Relaxed structures: amorphous SiO2/HfO2 with an oxide layer of 75% Ag and 25% Li

Each slab has the added oxide between SiO2 below and HfO2 above. Learned potentials melted, quenched and relaxed it. DFT then relaxed only its middle, for up to 12 steps.

A slab (Ag6Hf24Li2O100Si24), relaxed in r2SCAN:
156
Lattice="10.5 0 0 0 10.5 0 0 0 28" pbc="T T F"
O 6.786 10.088 5.161
O 1.712 0.873 5.289
O 9.535 0.22 5.366
O 4.285 0.281 5.354
O 4.627 8.132 5.42
O 7.779 2.079 5.72
O 3.583 2.873 5.713
O 4.343 5.45 5.667
O 2.183 6.984 5.735
Si 5.308 9.598 5.771
Si 8.001 0.454 5.899
Si 3.167 1.306 5.921
O 9.868 6.897 6.045
Si 0.483 0.132 6.101
Si 3.774 6.914 6.132
O 8.024 4.979 6.312
O 0.832 9.074 6.374
Si 4.42 4.039 6.495
Si 0.841 7.464 6.523
Si 7.532 3.424 6.644
O 5.934 3.531 6.702
Si 8.569 6.41 6.934
O 7.524 7.674 7.176
O 5.565 9.463 7.368
O 7.997 10.326 7.428
O 0.487 0.898 7.547
O 3.092 1.121 7.527
O 3.866 6.94 7.776
Si 7.041 9.083 7.93
O 8.294 2.97 7.995
O 3.903 4.361 8.01
O 1.005 6.893 8.047
O 9.058 6.115 8.445
Si 1.804 0.98 8.492
Si 3.947 5.738 8.883
Si 10.338 6.889 9.184
O 1.902 2.401 9.363
Si 8.82 3.285 9.516
O 10.362 3.85 9.459
O 9.672 8.349 9.508
O 7.043 8.874 9.5
O 2.471 5.16 9.625
O 1.927 10.32 9.635
Si 1.439 3.84 9.921
O 5.029 6.211 9.909
O 8.672 1.875 10.35
O 7.905 4.402 10.272
Si 8.314 8.469 10.41
O 0.543 6.444 10.563
O 8.056 7.02 11.092
Si 1.647 0 11.243
O 0.216 0.718 11.368
O 8.525 9.752 11.371
Si 9.111 0.783 11.487
Si 7.657 5.462 11.485
Si 4.918 6.495 11.544
O 1.408 4.212 11.554
Si 1.733 5.867 11.592
O 3.341 6.107 11.825
O 2.682 1.102 11.856
O 6.085 5.369 11.966
O 5.363 7.897 12.064
O 1.628 9.128 12.103
O 8.57 5.051 12.749
O 8.775 1.198 13.008
Ag 10.188 3.142 12.972
O 1.193 6.653 12.961
O 4.679 0.028 13.189
Si 3.477 1.125 13.249
Ag 6.732 0.674 13.287
Si 1.627 8.173 13.463
Ag 6.993 7.778 13.561
O 4.085 2.548 13.762
Ag 7.111 4.231 14.123
O 3.116 8.116 14.082
Li 9.864 0.148 14.337
O 2.631 0.545 14.517
Ag 9.166 6.226 14.482
O 0.655 8.683 14.662
O 10.454 4.237 14.892
Hf 4.212 9.489 14.905
Ag 1.788 5.258 15.244
Si 4.673 2.488 15.311
O 0.112 1.436 15.408
O 5.86 8.523 15.359
O 5.606 3.785 15.527
O 5.499 1.087 15.567
O 3.407 2.48 16.377
Hf 10.011 3.163 16.417
O 9.724 7.037 16.36
Hf 1.682 0.936 16.469
O 7.985 2.776 16.644
O 3.023 9.651 16.619
Hf 0.89 8.052 16.738
O 2.342 6.655 16.787
O 8.062 9.782 16.805
O 7.278 6.215 16.956
Hf 6.622 8.177 17.172
Hf 6.947 1.034 17.259
Hf 6.608 4.292 17.391
O 0.456 10.02 17.358
O 1.006 2.413 17.612
O 10.083 4.628 17.83
O 4.75 4.786 17.935
O 5.697 10.038 17.876
O 5.684 2.439 18.087
O 4.907 7.671 18.058
Hf 9.067 6.237 18.258
Hf 3.721 2.919 18.413
Hf 3.448 6.273 18.405
O 10.391 7.845 18.548
Hf 3.873 9.59 18.49
Hf 9.266 9.642 18.485
O 2.997 0.975 18.773
O 8.1 0.845 18.895
O 7.866 8.1 18.871
O 2.509 4.482 18.982
O 7.702 4.694 18.977
O 2.572 8.096 18.98
Li 0.248 3.301 19.145
O 3.889 2.785 20.584
O 9.14 2.781 20.581
O 3.89 6.284 20.583
O 9.139 6.28 20.581
O 3.889 9.782 20.583
O 9.139 9.78 20.582
O 1.361 2.781 20.78
O 6.612 2.78 20.778
O 1.362 6.283 20.778
O 6.611 6.28 20.776
O 1.361 9.783 20.779
O 6.61 9.781 20.777
Hf 2.474 1.032 21.067
Hf 7.724 1.031 21.063
Hf 2.474 4.534 21.067
Hf 7.725 4.531 21.064
Hf 2.475 8.033 21.066
Hf 7.724 8.031 21.064
Hf 5.139 2.781 22.169
Hf 10.387 2.78 22.167
Hf 5.138 6.28 22.167
Hf 10.387 6.28 22.167
Hf 5.138 9.78 22.168
Hf 10.388 9.78 22.168
O 3.84 1.034 22.541
O 9.09 1.034 22.539
O 3.84 4.537 22.543
O 9.09 4.532 22.54
O 3.841 8.034 22.542
O 9.09 8.031 22.539
O 1.032 1.03 22.591
O 6.283 1.03 22.59
O 1.031 4.531 22.589
O 6.283 4.53 22.589
O 1.032 8.031 22.591
O 6.284 8.03 22.587

A slab (Ag6Hf24Li2O100Si24), relaxed in r2SCAN:
156
Lattice="10.5 0 0 0 10.5 0 0 0 29" pbc="T T F"
O 7.376 3.233 5.33
O 6.539 0.26 5.738
Si 7.037 1.801 6.115
O 9.09 5.178 6.23
O 6.461 5.6 6.284
Si 7.638 4.477 6.371
O 8.537 1.467 6.643
O 4.227 7.091 6.744
O 10.352 9.984 6.699
O 6.605 8.215 6.802
O 0.634 2.072 6.923
O 5.668 2.308 6.855
O 10.481 7.232 6.958
Si 6.073 9.755 6.954
Si 5.798 6.813 7.113
O 4.453 9.65 7.091
Si 9.944 0.983 7.229
O 2.06 8.692 7.225
O 3.15 3.108 7.32
O 0.946 4.693 7.332
Si 10.15 5.696 7.355
Si 0.469 8.68 7.475
Si 3.575 8.362 7.561
Si 1.544 3.213 7.661
O 7.687 3.846 7.869
Si 4.573 2.698 7.981
O 6.627 10.364 8.37
O 5.784 6.479 8.72
O 9.738 0.863 8.83
O 9.519 5.755 8.848
O 4.537 1.378 8.937
O 5.279 3.87 8.895
O 0.088 8.867 9.057
O 1.504 2.949 9.248
O 3.736 7.984 9.15
Si 6.876 3.673 9.253
Si 5.978 0.838 9.502
O 6.964 2.139 9.753
Si 9.658 10.038 9.837
Si 4.94 7.172 9.916
O 7.598 4.705 10.313
Si 9.153 5.268 10.314
O 8.279 9.455 10.49
Si 1.159 3.573 10.694
O 10.11 4.035 10.664
O 5.881 8.089 10.784
O 5.975 0.034 10.862
O 4.348 6.07 10.924
O 2.132 4.815 11.021
O 0.085 10.387 11.146
O 9.539 6.563 11.204
Ag 1.575 8.277 11.171
Si 6.849 9.205 11.5
O 1.323 2.493 11.878
Si 3.158 5.652 11.956
O 7.613 7.72 12.416
Si 9.14 7.311 12.607
Li 6.502 6.056 12.732
O 2.423 6.916 12.665
Si 9.983 10.302 12.675
O 8.528 0.508 12.777
O 10.005 8.676 13.005
Li 6.594 2.921 13.055
O 6.421 9.67 13.068
O 9.745 3.335 13.243
Si 0.602 2.394 13.328
O 3.806 4.972 13.268
O 7.361 4.545 13.406
O 0.419 0.771 13.589
O 9.438 6.132 13.686
Si 7.336 0.201 13.928
Si 8.862 4.584 13.899
O 6.548 1.547 14.284
O 1.421 2.974 14.569
Hf 3.054 6.24 14.739
O 2.812 8.226 15.146
O 8.058 9.993 15.236
O 9.157 4.381 15.484
O 1.603 5.531 15.937
O 4.627 6.105 15.866
Ag 6.442 2.842 16.016
Ag 6.719 8.31 15.961
Hf 0.453 3.8 16.081
Ag 9.566 8.674 16.114
Si 3.193 8.701 16.611
O 4.553 9.544 16.84
Ag 8.447 6.054 16.972
Ag 8.32 0.979 17.1
O 0.204 2.171 17.191
O 6.301 4.297 17.56
O 3.164 7.331 17.625
O 10.484 7.39 17.649
O 2.176 9.548 17.567
O 3.042 4.568 17.904
O 10.387 4.705 17.863
Hf 4.944 5.911 17.893
O 6.595 7.106 17.855
O 3.154 1.604 18.076
Hf 5.016 0.626 18.189
Hf 1.459 6.007 18.173
O 9.994 10.212 18.236
Hf 1.224 0.806 18.267
O 6.771 10.173 18.345
O 8.361 2.379 19.038
Hf 10.268 8.584 19.298
O 5.226 2.24 19.365
Hf 3.183 3.273 19.416
Hf 10.036 3.463 19.411
Hf 6.785 3.586 19.38
Hf 6.533 8.485 19.353
O 4.739 7.411 19.548
Hf 3.073 8.561 19.482
O 1.247 2.265 19.676
O 1.483 7.381 19.71
O 8.414 8.142 19.698
O 4.872 4.739 19.785
O 4.62 10.023 19.788
O 1.442 4.777 19.878
O 8.418 4.787 19.915
O 1.463 9.995 19.937
O 3.135 3.63 21.526
O 6.629 3.63 21.524
O 10.132 3.635 21.52
O 3.13 8.881 21.522
O 6.638 8.882 21.52
O 10.129 8.883 21.523
O 3.131 0.906 21.722
O 6.635 0.906 21.716
O 10.133 0.911 21.707
O 3.135 6.155 21.718
O 6.632 6.158 21.714
O 10.132 6.158 21.715
Hf 1.382 5.044 22.005
Hf 4.883 5.041 22.01
Hf 8.381 5.042 22.005
Hf 1.38 10.293 22.006
Hf 4.882 10.293 22.005
Hf 8.385 10.29 22.005
Hf 3.132 2.379 23.11
Hf 6.634 2.375 23.107
Hf 10.132 2.377 23.102
Hf 3.133 7.627 23.106
Hf 6.634 7.627 23.105
Hf 10.131 7.627 23.107
O 1.377 1.229 23.533
O 4.884 1.228 23.533
O 8.387 1.226 23.53
O 1.381 3.671 23.477
O 4.882 3.669 23.484
O 8.381 3.668 23.476
O 1.382 6.479 23.531
O 4.884 6.479 23.533
O 8.381 6.477 23.532
O 1.377 8.92 23.478
O 4.883 8.92 23.474
O 8.382 8.919 23.481

A slab (Ag6Hf24Li2O100Si24), relaxed in r2SCAN:
156
Lattice="10.5 0 0 0 10.5 0 0 0 28" pbc="T T F"
O 6.931 1.698 5.057
O 6.355 4.455 5.286
O 7.755 9.486 5.281
O 8.863 3.273 5.406
O 6.727 7.056 5.556
O 9.401 7.14 5.644
Si 7.271 3.165 5.701
Si 6.895 0.259 5.858
O 0.881 2.665 5.894
Si 8.002 7.991 5.943
O 5.298 10.439 5.861
O 4.234 6.1 5.971
Si 5.842 5.8 6.102
O 1.516 6.285 6.11
O 3.029 1.208 6.479
Si 10.006 3.238 6.543
O 3.01 3.944 6.501
Si 10.464 6.344 6.65
Si 2.876 5.554 6.695
Si 2.219 2.569 6.813
O 10.113 4.796 6.989
Si 4.367 0.51 7.064
O 7.133 3.147 7.314
O 7.339 0.576 7.417
O 8.03 8.326 7.527
O 6.109 5.636 7.689
O 9.803 2.257 7.861
O 5.075 1.674 7.967
O 4.183 9.731 8.026
O 10.271 7.116 8.074
Si 6.678 1.872 8.184
O 2.779 5.827 8.294
O 1.797 2.549 8.393
Si 8.895 7.682 8.732
Si 0.367 2.196 9.108
Si 6.878 5.539 9.125
O 7.889 4.301 9.421
O 7.882 6.729 9.447
Si 4.204 9.264 9.569
O 7.066 1.812 9.701
Si 2.747 6.347 9.84
O 3.542 7.781 9.831
O 9.221 8.803 9.858
O 0.593 0.908 10.07
O 10.343 3.394 10.067
O 5.748 9.34 10.116
O 5.811 5.69 10.297
O 3.45 10.438 10.377
Si 8.96 4.032 10.623
O 1.291 6.49 10.588
O 3.432 5.089 10.696
Si 6.734 2.286 11.202
O 5.463 3.302 11.256
Ag 2.348 3.135 11.395
Si 4.946 4.873 11.372
O 9.448 5.362 11.352
Si 9.027 8.92 11.471
Si 6.116 9.797 11.644
Si 0.572 0.584 11.719
O 8.103 3.074 11.655
Si 0.174 6.326 11.796
O 6.48 0.878 11.942
Si 3.388 0.044 12.012
O 7.469 8.952 11.99
O 9.668 10.309 11.97
O 9.91 7.725 12.121
O 1.806 10.117 12.219
O 0.563 1.985 12.506
O 4.7 9.603 12.478
O 3.557 1.516 12.565
O 4.962 5.369 12.856
O 0.766 5.701 13.142
Ag 9.43 2.377 13.855
Ag 4.487 2.728 14.002
Ag 1.671 3.014 14.275
O 6.748 6.884 14.41
Ag 7.491 4.899 14.558
Si 1.246 5.919 14.722
O 2.834 5.853 14.677
Ag 8.858 7.284 14.652
Hf 4.839 6.144 14.789
O 7.819 2.924 15.064
O 4.37 8.128 15.12
Li 6.229 8.619 15.053
O 0.59 7.328 15.191
O 4.732 4.089 15.558
O 0.773 4.564 15.593
O 5.329 6.509 16.82
O 9.552 1.76 16.938
O 9.41 9.562 16.915
O 5.881 1.612 16.965
Hf 7.676 2.766 17.044
O 2.409 2.277 17.059
O 9.345 6.973 17.077
Hf 0.375 8.25 17.09
Hf 4.329 8.319 17.07
O 6.106 9.242 17.069
O 2.375 7.491 17.202
Hf 4.422 3.09 17.288
Hf 0.467 3.212 17.258
O 9.066 4.149 17.637
Li 7.851 8.487 17.599
O 6.275 4.02 17.893
O 3.93 10.015 18.207
O 3.826 4.708 18.346
O 0.964 9.946 18.293
O 0.887 4.76 18.443
Hf 6.049 0.248 18.506
Hf 9.431 0.367 18.476
Hf 2.411 0.806 18.594
Hf 5.771 5.784 18.6
Hf 9.443 5.829 18.604
Hf 2.4 6.094 18.632
O 7.709 1.793 18.912
O 7.749 9.826 18.942
O 0.622 1.976 19.029
O 7.568 6.682 19.005
O 0.545 7.221 19.03
O 4.181 1.933 19.074
O 4.216 7.201 19.067
O 2.389 0.713 20.703
O 5.892 0.714 20.702
O 9.388 0.707 20.7
O 2.384 5.962 20.7
O 5.89 5.964 20.698
O 9.393 5.957 20.698
O 2.39 3.238 20.891
O 5.889 3.24 20.889
O 9.389 3.233 20.894
O 2.39 8.488 20.892
O 5.889 8.49 20.889
O 9.391 8.485 20.891
Hf 0.64 2.12 21.183
Hf 4.139 2.123 21.183
Hf 7.638 2.12 21.184
Hf 0.639 7.368 21.184
Hf 4.138 7.374 21.181
Hf 7.639 7.372 21.179
Hf 2.389 4.706 22.282
Hf 5.89 4.707 22.279
Hf 9.39 4.705 22.283
Hf 2.39 9.955 22.284
Hf 5.89 9.956 22.283
Hf 9.39 9.954 22.283
O 0.637 0.745 22.655
O 4.14 0.748 22.654
O 7.64 0.747 22.659
O 0.641 3.555 22.709
O 4.14 3.557 22.709
O 7.636 3.557 22.709
O 0.637 5.996 22.659
O 4.138 5.998 22.65
O 7.639 5.999 22.65
O 0.64 8.804 22.711
O 4.141 8.806 22.71
O 7.638 8.806 22.706

A slab (Ag6Hf24Li2O100Si24), relaxed in r2SCAN:
156
Lattice="10.5 0 0 0 10.5 0 0 0 28" pbc="T T F"
O 0.493 5.216 5.001
O 2.573 7.153 5.188
O 10.473 7.84 5.443
O 10.097 2.412 5.604
Si 1.056 6.641 5.626
O 5.292 7.533 5.708
O 3.752 9.564 5.74
O 7.954 8.522 5.854
Si 0.107 3.94 5.993
Si 3.743 7.962 6.041
O 7.368 5.939 6.068
O 5.491 1.182 6.207
Si 6.806 7.455 6.324
O 10.063 10.273 6.331
Si 9.496 8.738 6.396
O 2.925 1.389 6.479
Si 4.159 0.345 6.633
O 8.011 1.134 6.74
Si 9.605 1.288 6.712
O 1.523 3.655 6.697
O 6.892 3.44 6.861
O 9.396 4.462 6.93
Si 6.64 1.864 7.138
Si 7.82 4.749 7.094
O 1.114 6.364 7.218
Si 2.595 2.684 7.37
O 3.295 7.754 7.605
O 3.906 3.559 7.689
O 6.683 7.696 7.936
O 9.544 8.254 7.957
O 10.08 1.79 8.206
O 5.128 5.672 8.157
O 4.412 10.347 8.169
Si 2.109 6.927 8.35
O 7.615 5.301 8.612
O 6.284 1.548 8.703
O 2.072 2.208 8.806
Si 4.027 4.717 8.81
Si 6.416 6.373 8.82
O 2.714 5.619 9.087
Si 5.275 0.483 9.384
Si 0.544 2.218 9.444
O 1.274 7.841 9.362
Si 10.159 8.057 9.466
O 0.649 3.662 10.186
O 4.567 4.206 10.24
O 9.493 6.795 10.241
O 6.165 9.891 10.198
O 6.124 6.791 10.316
O 9.982 9.331 10.42
O 4.293 1.195 10.468
O 10.379 1.288 10.588
Si 9.821 0.04 11.468
Si 1.056 4.05 11.725
Si 6.663 9.839 11.74
Si 4.186 4.42 11.8
Si 9.453 6.372 11.835
O 2.58 4.708 11.889
Si 6.386 6.691 11.89
O 8.193 10.421 11.886
Si 4.298 1.39 12.077
O 10.346 5.037 12.123
O 7.845 6.05 12.164
O 6.4 8.308 12.33
O 5.123 5.689 12.417
O 5.572 0.378 12.519
O 4.554 2.96 12.472
O 1.065 2.73 12.632
O 0.261 0.204 12.799
O 2.923 0.87 12.77
O 10.074 7.496 12.767
Si 1.384 1.311 13.356
Li 0.978 7.141 14.065
Ag 8.808 8.008 14.325
Ag 3.587 9.366 14.34
Ag 7.681 3.423 14.612
Ag 3.571 6.493 14.562
Ag 6.046 10.308 14.611
O 1.401 1.466 14.924
Ag 9.768 5.284 15.044
O 1.48 5.44 14.961
O 1.811 8.512 14.965
O 7.45 1.451 15.273
O 7.631 5.383 15.411
O 7.62 9.042 15.587
Li 8.823 0.131 15.698
O 2.796 3.363 16.815
O 3.093 6.879 16.77
O 2.767 0.011 16.873
O 0.267 3.505 16.899
O 5.475 3.481 16.893
Hf 1.741 5.166 16.909
Hf 1.744 8.67 16.926
O 0.169 10.306 16.851
O 5.442 10.417 16.92
Hf 1.576 1.704 16.987
O 0.44 6.982 16.971
Hf 6.632 1.726 17.08
O 5.941 6.968 17.14
Hf 6.841 5.044 17.2
Hf 6.819 8.852 17.367
O 7.895 3.132 17.746
O 7.913 0.303 17.783
O 8.506 5.461 18.255
O 8.485 8.436 18.373
Hf 4.122 3.427 18.477
Hf 9.65 3.599 18.512
Hf 4.301 6.907 18.466
O 3.118 8.639 18.547
Hf 9.659 10.278 18.543
Hf 4.081 10.47 18.507
O 3.116 5.197 18.595
Hf 9.808 6.941 18.576
O 2.926 1.706 18.692
O 0.108 1.68 18.837
O 5.516 1.682 18.934
O 5.623 5.141 18.984
O 0.451 5.181 18.98
O 0.458 8.707 19.007
O 5.579 8.77 19.03
O 9.689 3.441 20.641
O 9.686 6.94 20.642
O 4.437 10.443 20.649
O 9.688 10.44 20.645
O 4.437 3.447 20.651
O 4.436 6.943 20.652
O 1.718 3.438 20.845
O 6.967 3.439 20.836
O 1.717 6.941 20.847
O 6.964 6.937 20.843
O 1.717 10.439 20.849
O 6.967 10.439 20.835
Hf 0.604 1.689 21.13
Hf 5.852 1.689 21.126
Hf 0.605 5.189 21.127
Hf 5.85 5.187 21.134
Hf 0.603 8.688 21.13
Hf 5.852 8.689 21.129
Hf 3.189 3.439 22.238
Hf 8.44 3.437 22.226
Hf 3.189 6.939 22.238
Hf 8.441 6.936 22.228
Hf 3.191 10.439 22.237
Hf 8.438 10.437 22.227
O 4.487 1.692 22.603
O 7.294 1.687 22.65
O 9.735 1.692 22.601
O 4.487 5.19 22.613
O 9.736 5.187 22.598
O 4.489 8.692 22.607
O 9.736 8.685 22.601
O 2.044 1.689 22.662
O 2.044 5.19 22.658
O 7.295 5.185 22.656
O 2.046 8.69 22.661
O 7.295 8.69 22.651

A slab (Ag6Hf24Li2O100Si24), relaxed in r2SCAN:
156
Lattice="10.5 0 0 0 10.5 0 0 0 28" pbc="T T F"
O 1.396 0.926 5.119
O 4.021 1.155 5.161
O 2.792 8.955 5.166
O 6.609 2.054 5.315
O 0.823 3.657 5.425
Si 2.76 0.124 5.58
O 9.337 1.757 5.567
O 4.261 6.503 5.616
O 4.731 3.863 5.69
Si 0.438 2.083 5.809
Si 5.057 2.26 5.847
O 1.676 6.366 6.014
Si 2.963 7.455 5.997
O 9.622 5.495 6.226
Si 7.914 2.068 6.32
Si 0.707 5.04 6.363
Si 5.08 5.308 6.415
O 6.716 5.609 6.427
O 8.079 3.522 7.024
Si 8.201 5.135 6.996
O 2.84 0.066 7.199
O 0.707 1.94 7.391
O 7.493 1.018 7.51
O 5.08 1.998 7.46
O 3.342 8.028 7.474
O 5.368 9.921 7.774
O 1.086 4.467 7.875
O 4.499 5.243 7.944
Si 3.788 9.513 7.967
Si 6.01 0.874 8.189
O 8.447 5.785 8.453
Si 0.792 3.009 8.594
Ag 10.388 6.639 9.16
O 9.84 2.978 9.365
O 5.449 7.088 9.365
Si 4.691 5.668 9.486
O 9.174 0.422 9.587
O 1.949 2.62 9.612
O 4.08 9.289 9.616
O 7.061 9.155 9.726
O 5.991 1.167 9.772
Si 5.529 8.536 10.04
Si 8.556 9.55 10.241
O 5.705 4.666 10.269
O 9.74 8.428 10.315
Si 9.396 1.804 10.429
O 3.312 5.656 10.396
Ag 8.213 5.427 10.54
O 7.995 2.034 11.224
Si 1.733 2.342 11.199
Si 6.435 1.484 11.304
O 0.164 1.896 11.473
O 2.63 1.078 11.563
O 5.569 8.279 11.639
O 1.123 9.368 11.792
O 2.205 3.702 11.909
Si 5.812 4.308 11.874
Si 3.041 5.099 11.941
O 8.7 9.856 11.852
O 5.644 2.71 11.953
Si 10.061 8.915 12.064
O 6.07 0.245 12.271
O 7.192 4.886 12.487
Si 2.269 10.283 12.485
O 4.511 4.92 12.601
O 9.748 7.399 12.668
Si 5.282 9.392 12.795
O 3.684 9.587 12.754
O 2.25 6.072 12.926
Ag 8.184 3.446 13.83
Ag 6.931 6.843 13.753
O 1.777 0.35 13.899
O 10.094 9.426 13.903
O 5.778 8.921 14.239
Si 9.954 7.812 14.255
Si 2.287 6.369 14.554
O 0.866 7.195 14.713
O 3.57 7.264 14.909
O 1.21 2.466 15.022
O 4.714 2.281 15.101
Hf 0.043 0.757 15.231
O 8.94 1.998 15.164
O 8.699 7.491 15.195
Li 5.92 0.681 15.292
Hf 2.987 1.372 15.323
O 2.142 5.106 15.53
Hf 4.783 8.319 16.164
O 4.194 10.348 16.169
O 1.668 0.312 16.546
Ag 1.339 8.518 16.503
O 9.578 10.05 16.613
Hf 1.225 3.712 16.67
O 6.724 4.113 16.702
O 9.785 4.51 16.655
O 6.693 1.583 16.754
O 6.675 9.175 16.932
O 2.961 2.632 16.991
Hf 8.419 2.836 17.046
Hf 5.033 2.827 17.096
Hf 8.567 8.293 17.116
O 10.446 2.07 17.344
O 5.481 6.784 17.316
O 3.286 8.381 17.523
O 10.312 7.366 17.638
Hf 3.232 10.293 18.198
Hf 6.6 0.281 18.335
Hf 6.504 5.344 18.258
O 7.964 6.788 18.325
Hf 10.086 0.394 18.422
O 4.786 1.322 18.396
Hf 9.877 5.612 18.383
Ag 2.916 6.342 18.395
O 8.319 1.505 18.593
O 1.152 4.545 18.599
O 4.944 4.162 18.733
Li 6.223 8.003 18.711
O 8.311 4.236 18.809
O 5.016 9.425 18.93
O 8.419 9.496 18.857
O 1.322 9.87 18.915
O 3.09 0.252 20.494
O 6.58 0.252 20.495
O 10.08 0.252 20.492
O 3.088 5.501 20.493
O 6.582 5.502 20.493
O 10.085 5.503 20.492
O 3.087 2.971 20.683
O 6.589 2.972 20.685
O 10.085 2.972 20.681
O 3.084 8.222 20.693
O 6.579 8.221 20.694
O 10.08 8.223 20.696
Hf 1.336 4.086 20.97
Hf 4.837 4.089 20.97
Hf 8.336 4.087 20.972
Hf 1.332 9.334 20.977
Hf 4.832 9.339 20.982
Hf 8.329 9.335 20.979
Hf 3.084 1.5 22.077
Hf 6.584 1.501 22.079
Hf 10.083 1.499 22.076
Hf 3.083 6.747 22.082
Hf 6.579 6.746 22.083
Hf 10.081 6.746 22.082
O 1.333 0.2 22.449
O 1.332 5.447 22.448
O 4.833 0.204 22.458
O 8.33 0.201 22.451
O 1.333 2.642 22.495
O 4.835 2.646 22.497
O 8.337 2.644 22.501
O 4.833 5.449 22.452
O 8.333 5.449 22.45
O 1.332 7.89 22.504
O 4.83 7.893 22.511
O 8.328 7.89 22.506

A slab (Ag6Hf24Li2O100Si24), relaxed in r2SCAN:
156
Lattice="10.5 0 0 0 10.5 0 0 0 28" pbc="T T F"
O 1.267 0.123 5.131
O 0.49 7.967 5.235
O 6.557 0.323 5.325
O 2.345 2.781 5.303
O 3.813 0.568 5.443
O 9.202 10.196 5.372
O 9.549 5.747 5.623
O 5.148 8.707 5.732
Si 0.176 9.542 5.703
Si 2.338 1.19 5.76
O 1.743 5.409 5.788
O 7.135 4.186 5.949
O 4.388 4.452 6.016
Si 0.481 6.482 6.021
O 7.004 6.656 6.044
Si 5.132 10.328 5.988
Si 2.765 4.144 6.158
Si 8.097 5.47 6.324
Si 7.849 10.387 6.256
Si 6.256 7.944 6.663
Si 5.749 4.013 6.839
O 7.51 8.94 6.927
O 1.971 1.234 7.344
O 0.181 9.492 7.317
O 5.652 2.505 7.393
O 7.8 0.941 7.518
O 5.297 0.058 7.614
O 0.517 6.892 7.595
O 2.685 3.723 7.728
O 8.501 5.274 7.9
O 5.387 7.601 7.994
Si 6.307 1.23 8.165
O 5.978 4.854 8.23
Si 0.326 8.301 8.385
Si 2.272 2.344 8.473
Si 7.312 5.336 9.03
O 1.719 8.47 9.193
O 3.424 1.715 9.463
O 0.993 2.679 9.456
O 9.645 8.299 9.501
Si 5.667 7.623 9.604
O 7.101 6.819 9.668
O 6.546 1.092 9.751
Ag 8.78 0.087 9.902
O 0.711 0.197 10.059
O 7.611 4.327 10.232
O 4.523 6.717 10.252
O 5.806 9.123 10.273
Si 1.603 9.381 10.516
Si 0.737 1.687 10.733
O 3.038 9.915 10.921
Si 6.089 0.068 11.007
Si 3.389 1.008 10.952
Si 9.828 7.9 11.115
Li 1.125 5.002 11.155
O 10.061 6.308 11.229
O 9.821 1.83 11.449
O 2.898 4.953 11.524
O 4.846 0.946 11.609
Si 4.226 5.85 11.624
O 0.706 8.63 11.621
O 2.084 1.713 11.672
Si 7.068 4.433 11.784
O 5.503 4.774 11.809
O 8.539 8.361 11.889
O 7.257 10.469 12.104
O 7.604 3.023 12.394
O 10.049 4.144 12.357
O 7.867 5.599 12.578
Si 9.196 2.753 12.703
Si 9.491 5.665 12.685
O 4.168 6.963 12.766
Si 7.789 9.197 13.135
Ag 3.074 3.805 13.347
O 6.453 8.461 13.602
O 10.099 6.37 13.924
O 9.519 2.25 14.123
O 8.842 9.442 14.298
Hf 4.764 7.765 14.448
Ag 0.241 0.411 14.642
Ag 0.756 4.246 14.828
Li 10.097 7.958 14.856
O 3.53 9.145 14.93
O 3.431 2.704 15
Ag 5.323 3.933 15.173
O 4.177 6.167 15.435
Ag 8.289 2.522 16.142
O 1.62 0.77 16.53
O 6.98 4.629 16.504
O 9.789 4.648 16.498
O 6.848 0.497 16.581
O 9.534 0.47 16.599
O 1.633 7.718 16.639
O 6.905 7.703 16.611
O 9.464 7.8 16.631
Hf 2.777 9.525 16.775
Hf 2.971 2.327 16.895
O 2.099 4.331 16.854
Hf 8.453 6.045 17.009
Hf 8.222 9.519 16.987
Hf 3.009 6.194 17.099
O 4.017 0.474 17.44
O 4.056 8.155 17.526
O 4.731 2.821 17.726
Hf 0.223 0.806 18.214
Hf 5.844 0.948 18.164
Hf 0.412 4.25 18.213
Hf 6.02 4.244 18.238
O 4.643 5.776 18.207
O 9.856 2.582 18.331
Hf 5.784 7.605 18.262
Hf 0.328 7.817 18.284
O 9.749 6.043 18.562
O 1.684 9.517 18.622
O 9.561 9.483 18.584
O 1.848 2.463 18.657
O 7.158 6.032 18.712
O 6.778 9.491 18.654
O 7.028 2.525 18.762
O 1.778 6.127 18.75
O 0.617 0.773 20.37
O 5.863 0.779 20.375
O 0.608 4.277 20.373
O 5.86 4.273 20.36
O 0.61 7.767 20.375
O 5.863 7.768 20.368
O 3.141 0.771 20.569
O 8.389 0.775 20.563
O 3.134 4.273 20.562
O 8.387 4.275 20.572
O 3.138 7.771 20.563
O 8.389 7.776 20.576
Hf 2.024 2.522 20.853
Hf 7.273 2.526 20.853
Hf 2.02 6.022 20.857
Hf 7.275 6.024 20.853
Hf 2.026 9.521 20.854
Hf 7.276 9.525 20.859
Hf 4.611 4.272 21.945
Hf 4.609 0.772 21.958
Hf 9.86 0.775 21.952
Hf 9.858 4.274 21.961
Hf 4.609 7.769 21.951
Hf 9.861 7.773 21.962
O 0.653 2.526 22.325
O 5.903 2.529 22.325
O 0.652 6.025 22.335
O 5.902 6.019 22.321
O 0.654 9.524 22.325
O 5.902 9.522 22.326
O 3.462 2.524 22.379
O 8.711 2.523 22.382
O 3.462 6.022 22.378
O 8.711 6.025 22.387
O 3.463 9.52 22.381
O 8.714 9.531 22.387
